Relaxed structures from a DFT study of these cases:
- an O vacancy near the interface of amorphous HfO2 on amorphous InGaZn4O7
- an O vacancy with added NH near the interface of amorphous HfO2 on amorphous InGaZn4O7

They can include metastable forms and reference structures, such as a clean host or a free molecule. Learned potentials proposed many of the starting structures, and made any amorphous part.

A periodic cell (Ga11HHf40In11NO156Zn44, charge +1, net moment 1 μB), relaxed in r2SCAN:
264
Lattice="11 0 0 0 11 0 0 0 26.5684" pbc="T T T"
O 4.38 8.59 0.122
O 10.938 7.106 0.565
O 2.935 6.453 0.657
In 1.485 2.518 0.835
O 6.755 8.96 0.929
O 9.702 9.488 0.899
Zn 7.33 7.106 1.129
Zn 0.126 10.793 1.063
O 6.166 5.546 1.316
Zn 5.898 1.787 1.438
Zn 2.851 8.355 1.441
O 1.862 9.966 1.385
O 1.284 4.47 1.469
O 5.173 10.971 1.532
In 7.975 10.502 1.604
O 10.858 1.576 2.018
Zn 4.419 6.012 1.969
Zn 3.316 0.049 2.121
Zn 10.164 7.926 2.189
O 7.796 1.439 2.322
O 2.631 1.853 2.459
Zn 5.524 9.139 2.53
O 5.407 3.243 2.582
O 8.904 4.129 2.663
Zn 6.931 4.368 2.69
Ga 9.299 2.364 2.767
O 8.42 7.259 2.789
O 4.218 7.799 2.863
Zn 1.471 5.181 3.208
O 3.45 5.418 3.607
O 0.12 6.518 3.645
O 7.042 9.954 3.585
Zn 0.987 1.847 3.7
In 3.735 3.215 3.726
O 10.264 9.185 3.908
O 3.994 10.582 3.983
In 9.054 5.711 4.113
Zn 5.79 0.261 4.356
O 1.723 3.526 4.428
Zn 8.213 8.693 4.449
O 9.966 1.89 4.507
O 7.102 4.89 4.613
Ga 3.614 7.046 4.599
O 2.194 8.366 4.561
Zn 10.147 10.954 4.703
Ga 0.41 7.967 4.761
O 5.033 2.072 5.021
O 1.282 0.308 5.074
Ga 2.749 10.041 5.152
Zn 6.369 3.375 5.457
O 8.287 7.207 5.666
O 5.06 7.394 5.686
Zn 1.064 4.702 5.897
O 10.067 4.973 5.852
Zn 9.578 3.082 6.091
Zn 6.539 6.159 6.073
O 8.905 10.415 6.093
O 2.396 6.109 6.246
O 6.024 10.863 6.361
Ga 1.201 1.368 6.618
O 0.109 7.954 6.57
O 7.782 2.442 6.72
Zn 5.387 9.003 6.699
Zn 4.692 1.312 6.754
Ga 7.699 0.526 6.918
O 0.48 3.011 6.912
O 5.373 4.528 6.868
O 3.315 9.51 6.867
In 9.488 6.588 7.309
Zn 10.208 9.589 7.338
O 2.87 1.153 7.383
Zn 3.732 5.322 7.456
Zn 2.006 7.682 7.535
O 0.134 0.31 7.695
O 7.662 5.533 7.955
O 6.371 8.358 8.304
In 6.622 3.667 8.391
Ga 2.689 10.484 8.444
O 5.26 2.045 8.478
O 7.721 0.301 8.734
Zn 0.674 3.918 8.688
O 10.718 5.599 8.714
O 9.412 8.422 8.729
O 3.517 6.91 8.819
O 1.498 9.109 8.835
O 2.635 4.17 8.877
Zn 3.349 2.382 9.181
Ga 0.276 0.958 9.421
Zn 4.652 8.38 9.389
Zn 5.77 0.591 9.622
In 6.758 6.485 9.563
O 4.231 10.275 9.568
O 2.078 0.81 9.818
O 10.701 2.63 9.779
In 7.714 9.379 9.762
O 5.384 4.918 10.029
In 10.945 8.978 10.265
Zn 8.311 1.38 10.405
O 7.408 3.145 10.394
In 3.332 5.522 10.431
Ga 10.309 5.945 10.446
O 10.139 10.932 10.386
O 8.453 6.153 10.846
O 6.082 8.036 10.808
O 4.14 2.103 11.005
O 0.548 7.156 11.038
O 6.936 0.026 11.089
Zn 5.617 3.378 11.346
In 3.374 0 11.492
O 8.95 8.923 11.466
Zn 8.436 4.31 11.621
Zn 10.782 2.666 11.72
O 10.442 4.589 11.711
O 1.625 9.829 11.898
O 3.721 6.934 12.04
O 2.35 4.58 12.083
Zn 2.069 7.97 12.1
Zn 9.427 10.664 12.238
O 9.114 1.645 12.293
Zn 2.836 2.666 12.387
Zn 8.296 7.431 12.471
Ga 5.184 7.974 12.497
O 4.752 9.768 12.583
O 1.044 1.824 12.904
Zn 6.415 10.819 12.932
Zn 0.627 5.423 13.097
O 5.154 4.005 13.167
O 3.741 0.985 13.427
O 6.55 7.06 13.363
O 8.184 4.154 13.554
Zn 3.494 5.086 13.64
Zn 1.078 10.815 13.623
O 1.395 7.163 13.72
O 6.581 1.628 13.807
Ga 8.297 2.315 13.857
O 9.466 6.769 13.868
O 10.235 10.009 13.874
Zn 6.458 5.136 13.96
Zn 10.748 8.133 14.307
O 7.216 9.627 14.295
O 2.972 3.18 14.48
N 10.912 4.304 14.589
Zn 4.108 10.294 14.573
Hf 4.845 2.246 14.707
O 4.561 8.248 14.729
Hf 1.131 2.601 14.832
O 2.211 9.772 14.86
O 9.351 1.563 15.175
Hf 9.195 5.374 15.313
Hf 2.601 7.758 15.341
O 3.103 5.795 15.406
Hf 6.573 7.96 15.44
Hf 8.822 10.353 15.412
O 1.013 0.87 15.633
O 7.173 5.969 15.623
O 4.804 0.662 16.009
O 5.129 3.765 16.051
O 0.674 7.947 16.118
O 8.528 8.376 16.12
O 8.179 3.813 16.22
O 7.594 0.462 16.594
O 1.592 3.629 16.736
O 10.315 10.018 16.671
H 0.83 4.211 16.92
Hf 1.371 10.27 16.876
O 5.917 9.022 17.045
O 9.84 6.021 17.08
O 5.177 6.38 17.087
O 2.941 8.77 17.134
Hf 8.762 2.126 17.196
Hf 3.505 4.838 17.176
Hf 6.603 4.701 17.388
Hf 10.176 8.012 17.494
Hf 5.859 0.044 17.689
O 1.952 0.756 18.077
O 10.271 3.54 18.06
Hf 4.461 7.915 18.19
O 10.104 1.04 18.345
O 7.249 2.823 18.313
O 2.932 6.287 18.427
O 4.903 4.235 18.538
Hf 0.841 2.261 18.626
O 0.494 9.293 18.624
O 7.686 5.832 18.716
O 8.816 8.639 18.947
O 4.681 9.881 18.952
O 7.415 0.207 19.073
O 5.081 1.474 19.208
O 2.281 3.792 19.179
Hf 9.556 5.132 19.212
O 0.192 6.723 19.268
Hf 9.285 10.599 19.615
O 5.607 7.425 19.845
Hf 4.146 3.21 20.102
Hf 1.766 5.631 20.164
Hf 7.163 1.98 20.316
Hf 7.644 7.691 20.309
O 8.624 3.622 20.369
Hf 1.073 8.806 20.438
O 0.565 1.969 20.562
O 2.375 10.326 20.626
Hf 4.341 10.966 20.569
O 10.904 4.641 20.78
O 2.666 7.53 20.755
O 8.924 1.113 20.874
O 8.928 6.379 20.964
O 5.863 3.394 21.12
O 10.829 10.333 21.056
O 3.305 1.661 21.184
O 3.492 4.906 21.239
O 8.308 9.508 21.296
O 6.122 0.53 21.465
Hf 9.929 2.74 21.626
Hf 4.672 7.36 21.699
Hf 1.561 0.735 21.917
O 4.702 9.428 21.884
O 10.938 7.932 22.059
O 6.693 7.963 22.178
O 1.363 5.856 22.364
Hf 10.156 5.9 22.532
O 5.722 5.859 22.634
O 7.854 2.549 22.68
Hf 6.586 10.023 22.719
O 1.644 3.099 22.905
Hf 9.903 9.851 22.897
O 10.791 1.106 22.995
Hf 6.494 4.049 22.992
O 1.51 9.698 23.032
Hf 2.852 4.539 23.176
O 10.259 3.933 23.25
O 3.58 7.327 23.398
O 8.243 5.47 23.475
Hf 1.544 7.661 23.455
O 4.58 3.438 23.629
O 8.272 10.87 23.567
O 2.402 0.904 23.809
O 8.849 8.232 23.782
Hf 7.091 7.071 24.119
O 5.71 0.588 24.254
Hf 0.464 2.441 24.533
O 10.944 6.71 24.494
O 6.073 8.895 24.512
Hf 7.726 1.479 24.673
O 2.43 5.659 24.838
O 10.727 9.704 24.813
Hf 4.056 1.84 24.878
Zn 9.088 4.131 24.944
O 7.137 3.547 24.986
Hf 1.818 10.393 25.061
O 9.501 2.083 25.161
O 5.585 6.089 25.253
O 2.104 8.372 25.291
O 2.362 2.928 25.524
Hf 3.893 7.127 25.48
Hf 9.836 8.091 25.671
O 3.651 0.009 25.816
O 10.948 4.1 25.762
O 8.167 7.003 25.927
O 0.806 0.893 26.063
Hf 5.55 10.16 26.086
O 7.275 0.375 26.333
Zn 5.881 4.383 26.29
O 5.062 2.597 26.408
Hf 1.072 5.639 26.404

A periodic cell (Ga11HHf40In11NO156Zn44, charge +1, net moment 1 μB), relaxed in r2SCAN:
264
Lattice="11 0 0 0 11 0 0 0 26.5684" pbc="T T T"
O 4.374 8.608 0.154
O 10.93 7.113 0.559
O 2.932 6.472 0.682
In 1.465 2.507 0.852
O 6.761 8.968 0.925
O 9.705 9.495 0.878
Zn 7.329 7.11 1.124
Zn 0.144 10.782 1.066
O 6.167 5.549 1.319
Zn 5.896 1.792 1.434
O 1.271 4.466 1.489
Zn 2.849 8.362 1.473
O 1.854 9.962 1.482
O 5.161 10.978 1.532
In 7.981 10.512 1.592
O 10.852 1.568 2.029
Zn 4.422 6.015 1.978
Zn 3.317 0.056 2.159
Zn 10.162 7.932 2.183
O 7.793 1.443 2.319
O 2.623 1.857 2.479
Zn 5.53 9.144 2.52
O 5.401 3.243 2.583
O 8.903 4.128 2.67
Zn 6.929 4.367 2.692
Ga 9.295 2.363 2.773
O 8.42 7.259 2.789
O 4.236 7.8 2.885
Zn 1.472 5.178 3.227
O 3.45 5.418 3.617
O 7.046 9.958 3.584
Zn 0.981 1.845 3.717
In 3.734 3.214 3.736
O 0.116 6.515 3.653
O 10.255 9.182 3.91
O 3.997 10.582 4.012
In 9.054 5.71 4.117
Zn 5.795 0.253 4.371
O 1.721 3.524 4.448
Zn 8.207 8.681 4.437
O 9.957 1.886 4.515
O 7.101 4.888 4.617
Ga 3.618 7.049 4.606
O 2.192 8.362 4.572
Zn 10.137 10.949 4.711
Ga 0.405 7.967 4.764
O 5.034 2.067 5.03
O 1.274 0.304 5.09
Ga 2.741 10.038 5.167
Zn 6.371 3.37 5.457
O 8.282 7.205 5.672
O 5.05 7.385 5.717
Zn 1.052 4.694 5.913
O 10.057 4.97 5.865
Zn 9.567 3.076 6.098
Zn 6.539 6.154 6.08
O 8.907 10.417 6.113
O 2.382 6.107 6.251
O 6.018 10.856 6.38
Ga 1.193 1.359 6.636
O 0.101 7.952 6.575
O 7.773 2.437 6.732
Zn 5.38 8.998 6.718
Zn 4.682 1.31 6.763
Ga 7.694 0.521 6.933
O 0.459 2.997 6.925
O 5.371 4.518 6.865
O 3.298 9.502 6.886
In 9.481 6.584 7.32
O 2.863 1.145 7.403
Zn 3.725 5.308 7.429
Zn 10.201 9.579 7.357
Zn 2.002 7.686 7.529
O 0.144 0.289 7.717
O 7.65 5.535 7.971
O 6.367 8.361 8.332
In 6.609 3.662 8.395
O 5.249 2.035 8.495
Ga 2.668 10.475 8.465
Zn 0.654 3.9 8.703
O 10.711 5.593 8.734
O 9.415 8.405 8.748
O 7.714 0.292 8.75
O 2.622 4.152 8.836
O 3.516 6.916 8.813
O 1.496 9.083 8.863
Zn 3.334 2.37 9.188
Ga 0.256 0.944 9.443
Zn 4.643 8.386 9.405
Zn 5.755 0.566 9.621
In 6.743 6.476 9.587
O 4.209 10.273 9.593
O 2.058 0.796 9.842
O 10.684 2.616 9.803
In 7.715 9.366 9.777
O 5.359 4.908 10.021
In 10.952 8.956 10.298
Zn 8.28 1.37 10.419
O 7.387 3.138 10.399
In 3.302 5.52 10.379
O 10.126 10.899 10.395
Ga 10.287 5.932 10.462
O 6.034 8.009 10.834
O 8.434 6.14 10.872
O 4.097 2.111 11.03
O 6.907 0.003 11.097
O 0.526 7.131 11.101
Zn 5.594 3.366 11.339
O 8.929 8.895 11.484
In 3.339 10.998 11.524
Zn 8.42 4.286 11.629
O 10.416 4.566 11.722
Zn 10.767 2.639 11.755
O 1.606 9.799 11.933
O 2.283 4.6 11.984
O 3.724 6.855 12.126
Zn 2.07 7.95 12.16
Zn 9.409 10.645 12.241
O 9.083 1.619 12.292
Zn 2.736 2.679 12.344
Zn 8.302 7.413 12.519
Ga 5.176 7.957 12.538
O 4.709 9.744 12.609
O 1.022 1.826 12.945
Zn 6.384 10.801 12.94
Zn 0.586 5.44 13.062
O 5.201 4.038 13.159
Zn 3.555 5.142 13.438
O 6.552 7.053 13.399
O 3.707 0.963 13.466
O 8.223 4.129 13.569
Zn 1.025 10.856 13.658
O 6.539 1.637 13.785
O 1.407 7.146 13.785
Ga 8.271 2.291 13.86
O 9.487 6.718 13.897
O 10.197 9.977 13.875
Zn 6.524 5.129 13.952
O 2.989 3.268 14.31
Zn 10.733 8.122 14.33
O 7.131 9.603 14.308
N 0.008 4.335 14.645
Zn 4.104 10.31 14.591
Hf 4.809 2.268 14.682
O 4.508 8.176 14.727
O 2.2 9.763 14.872
Hf 1.219 2.642 14.957
O 9.292 1.525 15.18
H 1.978 5.363 15.271
Hf 9.232 5.326 15.366
O 2.879 5.697 15.438
Hf 2.583 7.852 15.407
Hf 8.74 10.34 15.381
Hf 6.508 7.886 15.509
O 0.96 0.829 15.584
O 7.201 5.924 15.637
O 4.77 0.692 16.013
O 5.037 3.765 16.084
O 8.464 8.354 16.12
O 8.168 3.783 16.223
O 0.641 7.964 16.155
O 7.532 0.457 16.568
O 10.235 10.013 16.637
O 1.832 3.356 16.768
Hf 1.289 10.306 16.902
O 5.184 6.472 16.994
O 5.859 9.057 17.031
O 9.82 6.043 17.13
Hf 8.727 2.088 17.209
O 2.885 8.802 17.204
Hf 3.408 4.637 17.304
Hf 6.577 4.692 17.381
Hf 10.095 8.052 17.486
Hf 5.832 0.065 17.689
O 1.929 0.743 18.077
O 10.228 3.536 18.064
Hf 4.441 7.902 18.21
O 10.136 1.046 18.296
O 7.223 2.839 18.319
O 2.932 6.26 18.395
Hf 0.872 2.334 18.527
O 4.905 4.252 18.587
O 7.654 5.804 18.708
O 0.324 9.409 18.655
O 8.738 8.662 18.927
O 7.456 0.258 19.034
O 4.708 9.871 18.973
O 5.062 1.481 19.221
O 2.334 3.82 19.178
Hf 9.528 5.114 19.205
O 0.261 6.86 19.34
Hf 9.336 10.608 19.578
O 5.607 7.412 19.844
Hf 4.166 3.205 20.167
Hf 1.792 5.675 20.153
Hf 7.184 1.975 20.324
Hf 7.635 7.712 20.325
O 8.624 3.635 20.375
Hf 1.038 8.772 20.399
O 0.615 2.008 20.516
O 2.364 10.315 20.565
Hf 4.327 10.951 20.57
O 10.923 4.669 20.738
O 2.702 7.562 20.695
O 8.963 1.125 20.846
O 8.938 6.399 20.945
O 5.885 3.398 21.137
O 10.848 10.344 21.065
O 3.313 1.651 21.22
O 3.529 4.966 21.227
O 8.327 9.514 21.291
O 6.133 0.516 21.444
Hf 9.985 2.746 21.585
Hf 4.667 7.368 21.698
Hf 1.551 0.711 21.861
O 4.675 9.435 21.91
O 10.927 7.976 22.071
O 6.679 7.992 22.181
O 1.367 5.915 22.344
Hf 10.17 5.908 22.511
O 5.736 5.874 22.643
O 7.849 2.536 22.678
Hf 6.556 10.047 22.744
O 10.807 1.154 22.95
Hf 9.863 9.859 22.865
O 1.697 3.227 22.953
Hf 6.528 4.062 22.999
O 1.601 9.717 23.012
O 10.273 3.947 23.213
Hf 2.915 4.652 23.183
O 3.551 7.26 23.386
O 8.252 5.483 23.464
Hf 1.524 7.702 23.466
O 4.601 3.471 23.639
O 8.259 10.88 23.569
O 2.338 0.979 23.799
O 8.819 8.252 23.784
Hf 7.08 7.076 24.117
O 5.707 0.583 24.238
Hf 0.514 2.458 24.504
O 10.934 6.722 24.483
O 6.031 8.885 24.524
Hf 7.741 1.499 24.671
O 10.752 9.679 24.753
Hf 4.045 1.871 24.865
Zn 9.12 4.134 24.923
O 2.43 5.668 24.886
O 7.164 3.567 24.99
Hf 1.82 10.422 25.023
O 9.527 2.086 25.124
O 5.572 6.101 25.261
O 2.126 8.402 25.289
Hf 3.885 7.151 25.498
O 2.379 2.913 25.581
O 10.964 4.101 25.749
Hf 9.829 8.098 25.656
O 3.645 0.019 25.781
O 8.164 7.004 25.922
O 0.801 0.88 26.063
Hf 5.54 10.175 26.086
O 7.269 0.386 26.327
Zn 5.887 4.393 26.284
O 5.089 2.595 26.387
Hf 1.069 5.635 26.429

A periodic cell (Ga11HHf40In11NO156Zn44, charge +1, net moment 1 μB), relaxed in r2SCAN:
264
Lattice="11 0 0 0 11 0 0 0 26.5684" pbc="T T T"
O 4.377 8.65 0.162
O 10.957 7.133 0.549
O 2.961 6.489 0.659
In 1.474 2.513 0.866
O 6.779 8.982 0.905
O 9.717 9.508 0.865
Zn 7.343 7.12 1.116
Zn 0.164 10.788 1.054
O 6.183 5.559 1.318
Zn 5.907 1.812 1.432
O 1.295 4.481 1.483
Zn 2.856 8.373 1.472
O 1.859 9.972 1.512
O 5.174 10.997 1.537
In 7.992 10.523 1.585
O 10.86 1.572 2.025
Zn 4.427 6.007 1.966
Zn 3.33 0.058 2.173
Zn 10.173 7.93 2.178
O 7.795 1.447 2.325
O 2.63 1.856 2.488
Zn 5.544 9.139 2.499
O 5.393 3.257 2.579
O 8.906 4.124 2.665
Zn 6.931 4.367 2.689
Ga 9.302 2.36 2.775
O 8.43 7.256 2.78
O 4.252 7.796 2.873
Zn 1.471 5.168 3.235
O 3.452 5.417 3.611
O 0.112 6.499 3.649
O 7.057 9.949 3.574
Zn 0.987 1.831 3.724
In 3.737 3.212 3.747
O 10.265 9.164 3.908
O 4.002 10.556 4.015
In 9.053 5.699 4.113
Zn 5.799 0.23 4.37
O 1.721 3.517 4.448
Zn 8.21 8.667 4.433
O 9.961 1.864 4.511
O 7.102 4.865 4.62
Ga 3.638 7.046 4.585
O 2.197 8.333 4.57
Zn 10.142 10.928 4.711
Ga 0.409 7.943 4.765
O 5.031 2.042 5.027
O 1.281 0.284 5.085
Ga 2.742 10.012 5.166
Zn 6.372 3.343 5.455
O 8.279 7.184 5.665
O 5.054 7.362 5.713
Zn 1.043 4.661 5.929
O 10.05 4.937 5.857
Zn 9.56 3.045 6.099
Zn 6.533 6.124 6.084
O 8.906 10.39 6.108
O 2.365 6.063 6.282
O 6.015 10.827 6.377
Ga 1.194 1.321 6.642
O 0.094 7.917 6.571
O 7.768 2.401 6.73
Zn 5.376 8.972 6.724
Zn 4.673 1.278 6.76
Ga 7.69 0.487 6.937
O 0.449 2.954 6.924
O 5.36 4.481 6.866
O 3.294 9.473 6.884
In 9.475 6.545 7.309
O 2.859 1.112 7.419
Zn 10.179 9.529 7.355
Zn 3.71 5.256 7.45
Zn 1.982 7.617 7.552
O 0.173 0.207 7.709
O 7.645 5.491 7.963
O 6.362 8.318 8.329
In 6.599 3.615 8.392
O 5.244 1.987 8.495
Ga 2.661 10.418 8.466
Zn 0.634 3.848 8.718
O 10.71 5.558 8.718
O 7.724 0.243 8.75
O 3.515 6.853 8.834
O 9.413 8.35 8.753
O 2.605 4.098 8.867
O 1.508 9.011 8.889
Zn 3.324 2.313 9.197
Ga 0.254 0.859 9.434
Zn 4.634 8.334 9.403
Zn 5.742 0.519 9.626
In 6.732 6.426 9.577
O 4.206 10.219 9.589
O 10.658 2.524 9.762
In 7.709 9.316 9.782
O 2.051 0.717 9.857
O 5.354 4.855 10.021
In 10.954 8.886 10.315
Zn 8.266 1.314 10.424
O 7.37 3.078 10.386
In 3.305 5.463 10.41
Ga 10.245 5.903 10.436
O 10.14 10.825 10.412
O 6.029 7.949 10.827
O 8.408 6.105 10.882
O 4.091 2.042 11.034
O 0.504 7.059 11.132
O 6.894 10.949 11.093
Zn 5.584 3.307 11.337
O 8.913 8.839 11.488
In 3.332 10.922 11.529
Zn 8.377 4.239 11.615
O 10.364 4.452 11.597
Zn 10.742 2.519 11.717
O 2.291 4.54 12.018
O 1.613 9.7 11.992
O 3.709 6.813 12.148
Zn 2.071 7.856 12.2
O 9.066 1.544 12.298
Zn 2.737 2.613 12.348
Zn 9.408 10.574 12.258
Ga 5.174 7.908 12.521
Zn 8.273 7.384 12.553
O 4.715 9.685 12.59
O 1.019 1.764 12.918
Zn 0.537 5.179 12.944
Zn 6.384 10.747 12.946
O 5.187 3.979 13.142
O 6.511 7.022 13.436
O 3.71 0.882 13.477
Zn 3.555 5.077 13.542
O 8.203 4.09 13.55
Zn 1.049 10.758 13.699
O 6.547 1.588 13.79
O 1.299 6.925 13.778
Ga 8.277 2.255 13.871
O 9.441 6.711 13.946
O 10.21 9.9 13.883
Zn 6.498 5.081 13.961
O 2.972 3.185 14.331
O 7.17 9.575 14.306
H 1.728 6.288 14.416
Zn 10.715 8.064 14.447
N 10.902 4.238 14.569
Zn 4.077 10.246 14.603
Hf 4.811 2.21 14.671
O 4.522 8.259 14.826
Hf 1.177 2.61 14.928
O 2.188 9.618 14.958
O 9.324 1.5 15.187
O 2.968 5.773 15.328
Hf 9.22 5.304 15.387
Hf 8.755 10.301 15.388
O 1.015 0.777 15.531
O 7.198 5.892 15.634
Hf 6.494 7.862 15.565
Hf 2.709 7.793 15.732
O 4.767 0.696 16.044
O 5.032 3.786 16.003
O 8.146 3.743 16.2
O 0.696 7.845 16.198
O 8.473 8.345 16.167
O 7.541 0.444 16.55
O 10.303 9.954 16.598
O 1.763 3.342 16.741
Hf 1.322 10.345 16.935
O 5.267 6.613 16.991
Hf 3.332 4.648 17.073
O 5.896 9.1 17.088
Hf 8.708 2.071 17.216
O 9.816 6.039 17.155
Hf 6.552 4.688 17.365
O 2.933 8.918 17.37
Hf 10.134 8.049 17.519
Hf 5.858 0.086 17.694
O 1.95 0.812 18.071
O 10.189 3.527 18.066
O 2.898 6.303 18.163
O 10.169 1.036 18.252
O 7.207 2.87 18.319
Hf 4.514 7.948 18.308
Hf 0.867 2.384 18.52
O 4.822 4.299 18.465
O 7.633 5.772 18.685
O 0.333 9.473 18.68
O 8.768 8.707 18.936
O 7.512 0.331 19.013
O 2.289 3.877 19.149
O 4.807 9.903 19.052
O 5.086 1.519 19.224
Hf 9.486 5.11 19.187
O 0.313 6.959 19.326
Hf 9.382 10.647 19.578
O 5.686 7.419 19.878
Hf 1.827 5.729 20.05
Hf 4.166 3.271 20.081
Hf 7.19 2.013 20.329
O 8.618 3.664 20.385
Hf 7.679 7.791 20.36
Hf 1.089 8.814 20.395
O 0.615 2.051 20.517
O 2.831 7.614 20.508
Hf 4.356 0.026 20.592
O 2.4 10.366 20.554
O 10.932 4.726 20.705
O 8.986 1.163 20.844
O 8.964 6.44 20.905
O 5.875 3.461 21.092
O 10.886 10.391 21.07
O 3.309 1.73 21.183
O 3.539 5.022 21.156
O 8.359 9.567 21.303
O 6.161 0.563 21.459
Hf 9.994 2.777 21.584
Hf 4.688 7.447 21.705
Hf 1.57 0.757 21.841
O 4.69 9.5 21.939
O 10.931 8.037 22.07
O 6.7 8.049 22.202
O 1.403 6.017 22.27
Hf 10.213 5.938 22.45
O 7.842 2.576 22.661
O 5.714 5.927 22.651
Hf 6.564 10.103 22.783
O 10.832 1.202 22.95
Hf 9.874 9.92 22.865
O 1.729 3.325 22.986
Hf 6.533 4.114 22.96
O 1.653 9.751 22.994
Hf 2.96 4.747 23.129
O 10.289 3.996 23.194
O 8.26 5.545 23.406
O 3.533 7.309 23.356
Hf 1.5 7.75 23.492
O 4.615 3.525 23.628
O 8.277 10.948 23.573
O 2.358 1.038 23.778
O 8.802 8.338 23.817
Hf 7.098 7.111 24.123
O 5.719 0.614 24.235
Hf 0.54 2.512 24.501
O 10.926 6.747 24.463
O 6.013 8.912 24.535
Hf 7.746 1.561 24.68
O 10.799 9.683 24.728
Hf 4.053 1.933 24.859
Zn 9.136 4.2 24.893
O 2.434 5.721 24.854
O 7.185 3.637 24.958
Hf 1.847 10.47 24.999
O 9.538 2.14 25.104
O 5.583 6.149 25.266
O 2.148 8.454 25.295
Hf 3.899 7.205 25.483
O 2.397 2.939 25.613
O 10.976 4.142 25.734
Hf 9.839 8.124 25.653
O 3.656 0.071 25.774
O 8.192 6.997 25.916
O 0.808 0.902 26.048
Hf 5.545 10.216 26.09
O 7.281 0.42 26.325
Zn 5.912 4.434 26.267
O 5.139 2.623 26.367
Hf 1.097 5.653 26.425
